Relaxed structures from a DFT study of a Si dangling bond (backed by three Si) near the interface of SiO2 on Si0.75Ge0.25(001) strained to Si

They can include metastable forms and reference structures, such as a clean host or a free molecule. Learned potentials proposed many of the starting structures, and made any amorphous part.

A periodic cell (Ge40H11O138Si226, charge +1), relaxed in HSE06:
415
Lattice="10.8886 10.8886 0 -10.8886 10.8886 0 0.5327 0.1803 30.2467" pbc="T T T"
O -8.048 8.197 0.172
O 2.827 8.194 0.171
O -2.55 2.711 0.266
O -2.554 13.609 0.28
Si 1.659 7.102 0.606
Si -6.928 9.319 0.643
Si 3.916 9.342 0.621
Si -6.469 15.044 0.643
Si 4.421 15.007 0.624
Si 1.695 17.983 0.603
Si -1.734 9.11 0.744
Si -9.603 12.135 0.695
Si 1.29 12.155 0.702
Si -1.435 3.782 0.846
Si -3.42 7.372 0.771
Si -3.628 12.45 0.775
Si 7.255 12.462 0.758
Si -1.409 14.641 0.843
Si -1.664 20.045 0.762
Si -3.354 18.308 1.164
Si 2.817 5.423 1.859
Si 2.846 16.306 1.854
Si -2.56 5.52 1.981
Si -5.288 8.199 1.95
Si 0.095 8.204 1.971
Si 5.516 8.194 1.983
Si -8.06 10.914 1.974
Si 2.817 10.922 1.987
Si -5.216 13.648 2.044
Si 5.688 13.656 2.049
Si 0.133 19.086 1.977
Si -2.585 10.846 2.102
Si 8.312 10.868 2.095
Si -2.551 16.328 2.062
Si 0.08 2.608 2.159
Si 0.076 13.479 2.188
Si 1.515 4.065 3.319
Si -6.667 6.778 3.264
Si 4.178 6.755 3.3
Si -6.679 12.289 3.321
Si 4.219 12.293 3.313
Si 1.529 14.952 3.308
Si -3.886 4.146 3.396
Si -1.184 6.805 3.379
Si -4.022 9.547 3.41
Si 1.47 9.541 3.351
Si 6.905 9.534 3.404
Si -9.399 9.553 3.358
Si -3.919 14.986 3.443
Si -1.174 17.725 3.397
Si -1.267 12.162 3.522
Si 9.643 12.18 3.513
Si -8.005 8.164 4.662
Si -2.584 8.183 4.715
Si 2.858 8.168 4.68
Si -8.008 13.643 4.717
Si 2.886 13.64 4.718
Ge 5.545 16.335 4.745
Si -2.575 19.074 4.748
Si -2.569 2.754 4.772
Ge 0.147 5.405 4.753
Ge 0.131 10.817 4.844
Ge -5.377 10.909 4.779
Ge 5.505 10.9 4.772
Si -2.573 13.615 4.804
Ge -5.355 16.33 4.766
Ge 0.158 16.274 4.757
Ge 0.135 21.711 4.841
Ge -3.938 6.836 6.149
Ge 1.529 6.817 6.143
Si -6.725 9.5 6.136
Si 4.162 9.492 6.138
Si 4.202 14.966 6.15
Ge 1.539 17.717 6.129
Si -1.219 4.056 6.171
Si -1.273 9.473 6.191
Ge -9.364 12.281 6.158
Ge -3.964 12.277 6.19
Ge 1.524 12.278 6.154
Ge 6.944 12.283 6.162
Si -1.223 14.94 6.177
Si -6.699 14.959 6.166
Ge -3.943 17.719 6.162
Si -1.26 20.376 6.204
Si -2.576 5.421 7.518
Si 0.113 8.149 7.535
Si -5.343 8.194 7.527
Si 5.545 8.195 7.536
Si -8.034 10.865 7.532
Si 2.856 10.868 7.531
Si 5.552 13.636 7.537
Si -2.573 16.309 7.526
Si 2.875 16.322 7.539
Si 0.122 19.038 7.536
Si 0.126 2.726 7.558
Si 2.873 5.438 7.551
Si -2.59 10.871 7.553
Si 8.299 10.882 7.552
Si -5.339 13.642 7.555
Si 0.13 13.611 7.559
Si 1.516 4.062 8.896
Si -1.239 6.786 8.879
Si 4.204 6.83 8.911
Si -3.969 9.524 8.897
Si 1.486 9.505 8.879
Si 6.922 9.531 8.896
Si -6.703 12.267 8.87
Si -1.252 12.257 8.912
Si 4.19 12.268 8.864
Si 9.638 12.263 8.915
Si -3.933 14.964 8.897
Si 1.519 14.952 8.892
Si 6.958 14.959 8.886
Si -1.234 17.678 8.88
Si 4.203 17.72 8.901
Si 1.488 20.396 8.883
Si -2.594 8.152 10.222
Si -2.591 19.045 10.221
Ge 0.12 5.405 10.27
Si 2.848 8.195 10.278
Ge -5.358 10.91 10.267
Ge 0.114 10.857 10.282
Ge 5.531 10.913 10.268
Si -8.006 13.619 10.271
Si -2.589 13.629 10.295
Si 2.886 13.62 10.268
Si 8.298 13.631 10.295
Ge -5.308 16.327 10.284
Ge 0.123 16.293 10.269
Ge 5.578 16.321 10.273
Si 2.851 19.082 10.278
Ge 0.112 21.746 10.283
Si -1.287 9.471 11.632
Si 9.602 9.472 11.634
Si -1.233 4.064 11.695
Ge -3.915 6.821 11.692
Ge 1.513 6.789 11.681
Si -6.724 9.567 11.672
Si 4.164 9.569 11.672
Ge -9.356 12.251 11.675
Ge -3.998 12.302 11.709
Ge 1.534 12.252 11.672
Ge 6.891 12.304 11.71
Si -6.666 14.954 11.68
Si -1.232 14.952 11.693
Si 4.224 14.954 11.678
Ge -3.912 17.716 11.696
Ge 1.515 17.678 11.681
Si 0.146 2.715 13.035
Si 0.046 8.111 13.008
Si -5.341 8.232 12.987
Si 5.548 8.236 12.988
Si -2.657 10.814 12.979
Si 8.231 10.815 12.981
Si 0.148 13.604 13.033
Si 0.047 19 13.008
Si -2.555 5.424 13.09
Si 2.918 5.421 13.064
Si -8.029 10.897 13.129
Si 2.86 10.899 13.128
Si -2.553 16.314 13.089
Si 2.919 16.31 13.063
Si -5.36 13.674 13.161
Si 5.529 13.675 13.161
Si -1.277 12.175 14.235
Si 9.611 12.175 14.239
Si 1.424 9.435 14.313
Si 1.424 20.323 14.315
Si 1.554 4.045 14.393
Si 4.262 6.885 14.361
Si -4.012 9.521 14.41
Si 6.876 9.524 14.413
Si 1.555 14.934 14.391
Si 4.262 17.774 14.363
Si -1.25 6.802 14.485
Si -3.915 15.022 14.492
Si 6.974 15.021 14.495
Si -1.249 17.691 14.484
Si -6.715 12.307 14.552
Si 4.174 12.308 14.552
Si 0.009 10.759 15.58
Si 10.898 10.757 15.582
Si 2.808 8.157 15.696
Si -2.514 13.534 15.677
Si 8.375 13.534 15.682
Si 2.809 19.046 15.7
Ge 0.204 5.409 15.789
Ge -5.119 5.749 15.835
Ge 5.77 5.749 15.834
Si -2.632 8.214 15.794
Si 8.257 8.214 15.795
Ge 0.205 16.299 15.786
Si 3.012 2.968 15.939
Ge -5.309 10.914 15.887
Ge 5.579 10.916 15.888
Si 3.011 13.857 15.939
O 1.062 0.891 16.306
O 1.06 11.782 16.305
Si -0.816 3.623 16.955
Si -0.819 14.514 16.951
Si 4.201 4.604 17.067
Si 1.808 6.572 17.105
Si -6.925 9.616 17.09
Si 3.961 9.615 17.085
Si -1.482 9.757 17.071
Si 9.407 9.755 17.074
Si -3.593 12.055 17.129
Si 7.296 12.054 17.133
Si 4.201 15.493 17.068
Si 1.808 17.459 17.106
Si 0.801 2.016 17.442
O 2.308 2.629 17.437
Si 0.798 12.909 17.439
O 2.305 13.52 17.437
Ge -3.957 7.185 17.502
Ge 6.932 7.183 17.502
O 3.019 5.604 17.629
O -2.523 10.91 17.622
O 8.365 10.908 17.624
O 3.019 16.492 17.631
H -7.86 10.548 17.774
H 3.026 10.546 17.773
H -1.262 4.009 18.304
O -5.871 14.873 18.329
H -1.267 14.901 18.299
O 5.018 14.87 18.328
O 1.091 7.216 18.413
O -0.902 8.964 18.382
O -4.087 12.916 18.421
O 6.803 12.916 18.425
O 1.087 18.1 18.414
O -0.903 19.85 18.386
Si -5.55 8.579 18.62
Si 5.336 8.579 18.613
O 0.303 1.246 18.772
O 0.292 12.142 18.769
O -3.346 4.484 19.139
Si -0.262 7.684 19.149
Si -4.575 14.303 19.093
Si 6.316 14.305 19.093
O -3.349 15.371 19.145
O -1.302 6.431 19.189
O -1.306 17.318 19.195
Si -0.264 18.57 19.152
Si -2.878 6.031 19.38
Si -2.882 16.918 19.385
O -4.955 9.871 19.459
O 5.926 9.873 19.451
O -6.127 7.554 19.77
O 4.759 7.554 19.763
Si 0.023 1.268 20.358
Si 0.025 12.164 20.357
O 0.152 8.173 20.631
O -5.058 14.005 20.588
O 5.835 14.016 20.59
O 0.156 19.058 20.633
O -1.559 12.111 20.739
O 9.324 12.097 20.726
O 0.657 2.635 20.902
Si 5.63 10.435 20.946
O 0.671 13.527 20.895
O -3.139 6.327 20.967
Si -5.25 10.433 20.954
O -10.199 10.806 20.969
O 0.693 10.81 20.959
O -6.252 11.694 21.007
O 4.639 11.704 21.001
O -3.145 17.213 20.972
O -7.644 13.878 21.228
O 3.255 13.888 21.247
Si -6.313 7.695 21.377
Si 4.565 7.7 21.369
Si -6.189 13.248 21.449
Si 4.711 13.255 21.454
O 1.592 4.991 21.641
Si 0.036 9.469 21.588
O -3.854 10.929 21.569
O 7.03 10.917 21.563
O 1.592 15.885 21.644
Si 0.033 20.351 21.593
O 3.043 7.29 21.716
O 3.055 18.176 21.731
Si 1.776 3.371 21.791
O -5.949 9.225 21.784
O 4.92 9.232 21.772
O -1.543 9.74 21.837
O 9.34 9.729 21.834
Si -2.298 11.169 21.842
Si 8.585 11.159 21.832
Si 1.779 14.265 21.795
O -5.346 6.712 22.206
O 5.535 6.725 22.204
Si -3.858 6.13 22.409
Si -3.872 17.019 22.41
Si 2.33 6.105 22.549
Si 2.338 16.99 22.557
O -3.907 4.577 22.877
O -3.933 15.466 22.878
O 0.768 9.191 22.989
O -5.698 13.435 22.981
O 5.219 13.43 22.982
O 0.756 20.069 22.998
O 1.524 2.844 23.293
O 8.734 11.846 23.277
O -2.15 11.851 23.291
O 1.514 13.737 23.294
O 3.477 5.296 23.351
O 3.475 16.16 23.354
O 1.336 6.73 23.649
O -3.146 6.975 23.594
O -3.159 17.856 23.602
O 1.353 17.616 23.665
Si -4.711 14.4 23.825
Si 6.202 14.401 23.825
H 1.961 3.269 24.035
H 1.955 14.152 24.039
Si 0.668 8.101 24.17
Si 0.664 18.979 24.179
O -0.856 7.787 24.518
O -0.856 18.637 24.518
Si -2.808 12.117 24.73
Si 8.094 12.114 24.723
O -3.703 13.459 24.66
O 7.212 13.466 24.666
Si 3.909 5.142 24.885
Si -2.292 7.243 24.939
O -5.584 15.235 24.905
O 5.325 15.239 24.897
Si 3.92 16.018 24.886
Si -2.302 18.124 24.943
O -3.702 10.823 25.166
O 7.187 10.831 25.168
O 2.709 4.255 25.532
O 1.392 8.668 25.48
O 1.367 19.559 25.494
O 4.064 6.58 25.587
O 2.734 15.125 25.552
O 4.064 17.468 25.565
O 9.33 12.353 25.739
O -2.143 5.841 25.753
O -1.591 12.382 25.761
O -2.179 16.732 25.781
O -2.941 8.382 25.9
O 7.955 8.392 25.894
O -5.452 8.845 25.967
O 5.44 8.847 25.962
H -8.048 10.631 26.12
H 2.845 10.641 26.105
Si -4.008 9.574 26.157
Si 6.883 9.577 26.151
O 0.78 2.682 26.422
O 0.735 13.626 26.413
Si -6.344 7.671 26.656
Si 4.543 7.683 26.665
Si -8.739 9.457 26.663
Si 2.15 9.471 26.651
Si 2.042 3.595 26.843
Si -0.726 2.245 26.869
Si -0.756 13.166 26.886
Si 2.033 14.477 26.851
O -1.51 3.627 27.215
Si -1.907 5.205 27.22
O -7.647 8.405 27.279
O 3.245 8.428 27.284
O -1.555 14.539 27.259
Si -1.908 16.127 27.254
O -7.714 13.578 27.546
O 3.119 13.522 27.564
O -3.972 10.205 27.657
O 6.922 10.194 27.659
O -5.495 15.072 27.687
O 5.299 15.051 27.654
O 1.625 4.793 27.83
O -5.491 6.844 27.77
O 5.4 6.872 27.791
O 1.078 9.982 27.758
O 1.094 20.849 27.79
O -0.704 6.044 27.938
O 1.653 15.677 27.854
O -0.665 16.951 27.921
O -3.28 5.372 28.048
O -5.504 12.375 28.019
O 5.365 12.35 27.988
O -0.552 12.101 28.102
O 10.332 12.067 28.091
O -3.234 16.387 28.146
Si 4.566 13.729 28.246
Si -6.283 13.766 28.257
Si 6.029 16.347 28.324
Si -4.83 16.394 28.364
Si -4.723 11.145 28.734
Si 6.159 11.141 28.721
Si 0.581 5.547 28.794
Si 0.127 10.787 28.783
Si 11.008 10.765 28.788
Si 0.603 16.447 28.795
O 9.908 9.722 29.41
O -0.966 9.765 29.417
O 1.391 6.741 29.522
O 1.406 17.64 29.525
H -3.169 7.309 29.586
O -5.768 10.224 29.563
O 5.118 10.214 29.554
O -3.644 11.834 29.712
O 7.227 11.839 29.703
O 4.405 14.035 29.831
O -6.494 14.095 29.832
H 2.384 2.314 29.924
O 0.029 4.484 29.866
O 0.018 15.401 29.873
O 5.782 16.258 29.932
H 2.38 13.288 29.99
O -5.094 16.313 29.972
O -9.987 11.221 30.128
O 0.966 11.247 30.083

A periodic cell (Ge40H11O138Si226, net moment 1 μB), relaxed in HSE06:
415
Lattice="10.8886 10.8886 0 -10.8886 10.8886 0 0.5327 0.1803 30.2467" pbc="T T T"
O -8.056 8.195 0.177
O 2.819 8.193 0.171
O -2.556 2.708 0.274
O -2.552 13.594 0.275
Si 1.664 7.098 0.613
Si -6.938 9.318 0.647
Si 3.942 9.31 0.642
Si -6.47 15.027 0.647
Si 4.418 15.008 0.637
Si 1.678 17.987 0.615
Si -9.595 12.152 0.713
Si 1.294 12.153 0.718
Si -1.732 19.983 0.744
Si -3.421 7.373 0.783
Si -1.732 9.109 0.758
Si -3.629 12.45 0.779
Si 7.256 12.45 0.773
Si -3.409 18.244 0.843
Si -1.44 3.776 0.854
Si -1.437 14.663 0.856
Si 2.825 5.421 1.865
Si 5.581 8.183 1.949
Si 2.837 16.307 1.861
Si -2.562 5.517 1.989
Si -5.293 8.201 1.956
Si 0.099 8.202 1.979
Si -8.062 10.914 1.986
Si 2.83 10.913 1.985
Si -2.562 16.386 2.011
Si 0.101 19.084 1.971
Si -2.585 10.848 2.109
Si 8.302 10.839 2.091
Si 5.683 13.649 2.056
Si -5.206 13.652 2.056
Si 0.067 2.603 2.177
Si 0.07 13.493 2.181
Si 1.514 4.064 3.32
Si -6.673 6.779 3.268
Si 4.206 6.774 3.274
Si -9.415 9.542 3.35
Si -6.675 12.291 3.325
Si 4.216 12.289 3.326
Si 1.522 14.954 3.319
Si -3.89 4.142 3.401
Si -1.183 6.804 3.384
Si -4.023 9.548 3.414
Si 1.477 9.545 3.353
Si 6.867 9.535 3.396
Si -3.894 15.02 3.417
Si -1.182 17.694 3.381
Si -1.262 12.17 3.521
Si 9.623 12.163 3.511
Si -8.013 8.167 4.663
Si -2.584 8.184 4.719
Si 2.875 8.169 4.668
Si -8.008 13.643 4.718
Si 2.884 13.642 4.718
Ge 5.542 16.336 4.747
Si -2.586 19.069 4.712
Si -2.572 2.748 4.777
Ge 0.151 5.406 4.757
Ge 0.132 10.82 4.842
Ge -5.373 10.912 4.785
Ge 5.521 10.906 4.776
Si -2.571 13.634 4.79
Ge -5.35 16.334 4.751
Ge 0.158 16.295 4.757
Ge 0.128 21.706 4.838
Ge 1.54 6.824 6.135
Si -6.726 9.502 6.135
Si 4.167 9.503 6.134
Ge -3.939 17.724 6.15
Ge 1.544 17.714 6.136
Si -1.219 4.055 6.17
Ge -3.939 6.835 6.151
Si -1.27 9.477 6.19
Ge -9.368 12.277 6.153
Ge -3.955 12.29 6.182
Ge 1.524 12.28 6.156
Ge 6.935 12.291 6.173
Si -1.215 14.947 6.172
Si -6.693 14.965 6.157
Si 4.199 14.966 6.154
Si -1.274 20.363 6.186
Si -2.575 5.421 7.518
Si 2.876 5.44 7.546
Si -5.344 8.196 7.527
Si 0.118 8.151 7.531
Si 5.546 8.196 7.527
Si -8.036 10.867 7.53
Si -2.589 10.878 7.549
Si 2.856 10.867 7.531
Si 8.299 10.879 7.544
Si -5.337 13.645 7.549
Si 5.553 13.644 7.545
Si -2.574 16.311 7.518
Si 2.88 16.328 7.545
Si 0.117 19.039 7.528
Si 0.127 2.725 7.556
Si 0.129 13.615 7.558
Si 1.518 4.064 8.89
Si -1.236 6.789 8.875
Si 4.206 6.833 8.905
Si -3.967 9.529 8.892
Si 1.486 9.507 8.879
Si 6.922 9.531 8.89
Si -6.702 12.269 8.864
Si -1.25 12.26 8.912
Si 4.189 12.27 8.864
Si 9.637 12.259 8.91
Si -3.931 14.967 8.892
Si 1.52 14.953 8.891
Si 6.958 14.966 8.891
Si -1.235 17.679 8.875
Si 4.207 17.721 8.906
Si 1.484 20.395 8.878
Si -2.592 8.155 10.218
Si -2.591 19.046 10.217
Ge 0.121 5.406 10.266
Si 2.849 8.196 10.276
Ge -5.359 10.912 10.264
Ge 0.113 10.858 10.282
Ge 5.531 10.913 10.264
Si -8.005 13.622 10.267
Si -2.59 13.631 10.292
Si 2.885 13.622 10.268
Si 8.299 13.63 10.292
Ge -5.308 16.328 10.279
Ge 0.122 16.295 10.265
Ge 5.582 16.327 10.279
Si 2.849 19.084 10.275
Ge 0.112 21.747 10.281
Si -1.287 9.472 11.631
Si 9.602 9.473 11.632
Si -1.232 4.064 11.691
Ge -3.912 6.827 11.694
Ge 1.514 6.79 11.678
Si -6.725 9.569 11.669
Si 4.164 9.57 11.669
Ge -9.355 12.253 11.671
Ge -3.998 12.303 11.706
Ge 1.535 12.253 11.671
Ge 6.891 12.304 11.707
Si -6.665 14.956 11.677
Si -1.232 14.954 11.691
Si 4.224 14.956 11.678
Ge -3.912 17.717 11.692
Ge 1.514 17.679 11.678
Si 0.147 2.716 13.033
Si 0.046 8.111 13.006
Si -5.341 8.236 12.986
Si 5.548 8.236 12.986
Si -2.657 10.816 12.978
Si 8.232 10.816 12.979
Si 0.148 13.605 13.032
Si 0.047 19.001 13.006
Si -2.553 5.425 13.088
Si 2.918 5.422 13.062
Si -8.029 10.899 13.127
Si 2.86 10.9 13.127
Si -2.553 16.315 13.087
Si 2.918 16.311 13.062
Si -5.36 13.675 13.158
Si 5.529 13.675 13.159
Si -1.276 12.176 14.235
Si 9.613 12.176 14.237
Si 1.424 9.436 14.312
Si 1.424 20.324 14.313
Si 1.555 4.046 14.391
Si 4.263 6.886 14.359
Si -4.013 9.524 14.411
Si 6.876 9.524 14.411
Si 1.555 14.935 14.391
Si 4.262 17.775 14.36
Si -1.249 6.802 14.484
Si -3.914 15.022 14.49
Si 6.975 15.022 14.492
Si -1.249 17.692 14.483
Si -6.715 12.308 14.551
Si 4.174 12.309 14.551
Si 0.008 10.758 15.58
Si 10.898 10.758 15.581
Si 2.808 8.158 15.696
Si -2.514 13.534 15.677
Si 8.376 13.534 15.679
Si 2.808 19.047 15.698
Ge 0.205 5.41 15.787
Ge -5.119 5.748 15.833
Ge 5.77 5.748 15.832
Si -2.633 8.214 15.794
Si 8.256 8.214 15.794
Ge 0.205 16.3 15.786
Si 3.011 2.969 15.938
Ge -5.31 10.915 15.887
Ge 5.578 10.916 15.887
Si 3.01 13.857 15.939
O 1.061 0.888 16.311
O 1.059 11.778 16.311
Si -0.817 3.624 16.953
Si -0.819 14.515 16.95
Si 4.201 4.604 17.066
Si 1.809 6.572 17.104
Si -6.926 9.615 17.088
Si 3.962 9.615 17.085
Si -1.483 9.756 17.07
Si 9.406 9.755 17.072
Si -3.592 12.055 17.129
Si 7.296 12.054 17.13
Si 4.201 15.493 17.066
Si 1.808 17.46 17.104
Si 0.801 2.018 17.442
O 2.308 2.631 17.437
Si 0.797 12.909 17.441
O 2.305 13.52 17.438
Ge -3.958 7.184 17.502
Ge 6.931 7.182 17.502
O 3.02 5.605 17.631
O -2.523 10.91 17.623
O 8.366 10.909 17.624
O 3.02 16.493 17.631
H -7.86 10.546 17.777
H 3.028 10.544 17.775
H -1.263 4.009 18.303
O -5.871 14.873 18.329
H -1.266 14.9 18.3
O 5.017 14.872 18.329
O 1.09 7.214 18.413
O -0.902 8.963 18.383
O -4.085 12.917 18.422
O 6.804 12.916 18.423
O 1.088 18.101 18.413
O -0.903 19.851 18.384
Si -5.552 8.577 18.619
Si 5.335 8.576 18.614
O 0.303 1.253 18.776
O 0.293 12.145 18.773
O -3.348 4.483 19.144
Si -0.263 7.683 19.148
Si -4.575 14.303 19.093
Si 6.315 14.304 19.092
O -3.349 15.371 19.147
Si -0.263 18.57 19.149
O -1.304 6.431 19.191
O -1.305 17.319 19.194
Si -2.881 6.032 19.382
Si -2.882 16.919 19.384
O -4.959 9.869 19.46
O 5.926 9.87 19.454
O -6.131 7.553 19.77
O 4.758 7.552 19.766
Si 0.024 1.27 20.362
Si 0.024 12.162 20.36
O 0.154 8.171 20.63
O -5.058 14.005 20.588
O 5.833 14.009 20.588
O 0.156 19.058 20.631
O -1.56 12.107 20.742
O 9.326 12.099 20.731
O 0.66 2.634 20.91
Si 5.633 10.431 20.949
O 0.669 13.524 20.904
O -3.139 6.326 20.97
Si -5.252 10.43 20.955
O -10.197 10.806 20.967
O 0.693 10.808 20.96
O -6.25 11.693 21.011
O 4.639 11.697 21.006
O -3.141 17.214 20.972
O -7.641 13.877 21.235
O 3.254 13.881 21.247
Si -6.316 7.692 21.377
Si 4.569 7.695 21.372
Si -6.185 13.248 21.453
Si 4.71 13.25 21.456
O 1.593 4.99 21.648
Si 0.038 9.465 21.589
O -3.853 10.921 21.568
O 7.032 10.918 21.562
O 1.594 15.88 21.647
Si 0.035 20.35 21.592
O 3.048 7.286 21.723
O 3.053 18.173 21.732
Si 1.779 3.371 21.8
O -5.953 9.222 21.784
O 4.927 9.226 21.777
O -1.543 9.734 21.835
O 9.342 9.729 21.832
Si -2.299 11.163 21.844
Si 8.587 11.159 21.836
Si 1.781 14.261 21.801
O -5.348 6.709 22.204
O 5.538 6.716 22.203
Si -3.86 6.128 22.412
Si -3.865 17.017 22.413
Si 2.333 6.103 22.558
Si 2.335 16.987 22.562
O -3.91 4.573 22.876
O -3.922 15.463 22.876
O 0.77 9.187 22.99
O -5.688 13.434 22.982
O 5.217 13.428 22.983
O 0.76 20.069 22.995
O 1.528 2.844 23.301
O -2.152 11.843 23.293
O 8.734 11.843 23.282
O 1.52 13.732 23.3
O 3.476 5.286 23.357
O 3.473 16.161 23.36
O -3.151 6.973 23.598
O -3.155 17.857 23.602
O 1.34 6.731 23.656
O 1.344 17.615 23.662
Si -4.701 14.4 23.827
Si 6.2 14.398 23.827
H 1.96 3.267 24.047
H 1.954 14.149 24.048
Si 0.667 8.101 24.175
Si 0.664 18.982 24.18
O -0.859 7.783 24.508
O -0.859 18.651 24.516
Si -2.805 12.111 24.736
Si 8.093 12.109 24.73
O -3.695 13.457 24.661
O 7.21 13.462 24.665
Si 3.914 5.138 24.892
Si -2.293 7.241 24.942
O -5.573 15.239 24.902
O 5.323 15.237 24.898
Si 3.917 16.015 24.893
Si -2.299 18.125 24.947
O -3.705 10.821 25.17
O 7.187 10.826 25.169
O 2.723 4.246 25.544
O 1.381 8.673 25.486
O 1.377 19.558 25.489
O 4.065 6.582 25.579
O 2.732 15.12 25.554
O 4.063 17.464 25.571
O 9.329 12.353 25.74
O -2.142 5.841 25.756
O -1.582 12.369 25.758
O -2.166 16.731 25.774
O -2.937 8.384 25.9
O 7.951 8.39 25.896
O -5.449 8.837 25.969
O 5.438 8.845 25.967
H -8.039 10.626 26.113
H 2.842 10.637 26.114
Si -4.009 9.571 26.164
Si 6.88 9.576 26.161
O 0.775 2.691 26.412
O 0.743 13.611 26.412
Si -6.345 7.668 26.664
Si 4.543 7.679 26.668
Si -8.737 9.459 26.663
Si 2.147 9.468 26.662
Si -0.726 2.247 26.872
Si 2.041 3.59 26.852
Si -0.749 13.155 26.887
Si 2.032 14.474 26.858
O -1.517 3.627 27.212
Si -1.908 5.205 27.225
O -1.549 14.529 27.242
Si -1.908 16.116 27.249
O -7.647 8.406 27.281
O 3.239 8.418 27.282
O 3.123 13.523 27.568
O -7.73 13.56 27.559
O -3.973 10.199 27.663
O 6.918 10.199 27.662
O 5.303 15.048 27.661
O -5.526 15.065 27.677
O 1.623 4.79 27.834
O -5.493 6.84 27.776
O 5.396 6.86 27.785
O 1.078 9.976 27.77
O 1.091 20.858 27.776
O -0.702 6.041 27.94
O 1.643 15.675 27.851
O -0.671 16.94 27.922
O 5.361 12.346 27.997
O -5.508 12.364 28.007
O -3.281 5.377 28.05
O -0.551 12.091 28.101
O 10.34 12.076 28.092
O -3.251 16.346 28.114
Si 4.567 13.726 28.257
Si -6.291 13.752 28.26
Si 6.028 16.343 28.335
Si -4.84 16.379 28.359
Si -4.73 11.14 28.74
Si 6.152 11.135 28.736
Si 0.579 5.542 28.803
Si 0.128 10.784 28.797
Si 11.02 10.774 28.796
Si 0.593 16.437 28.806
O 9.924 9.746 29.416
O -0.967 9.761 29.426
O 1.388 6.735 29.53
O 1.404 17.629 29.53
H -3.169 7.311 29.597
O -5.778 10.217 29.561
O 5.112 10.207 29.56
O -3.656 11.831 29.719
O 7.221 11.842 29.711
O 4.402 14.04 29.838
O -6.48 14.067 29.837
O 0.02 4.475 29.867
O 0.012 15.382 29.87
O 5.783 16.257 29.94
H 2.394 2.375 29.983
H 2.384 13.277 29.996
O -5.108 16.291 29.961
O -9.934 11.247 30.098
O 0.963 11.249 30.095
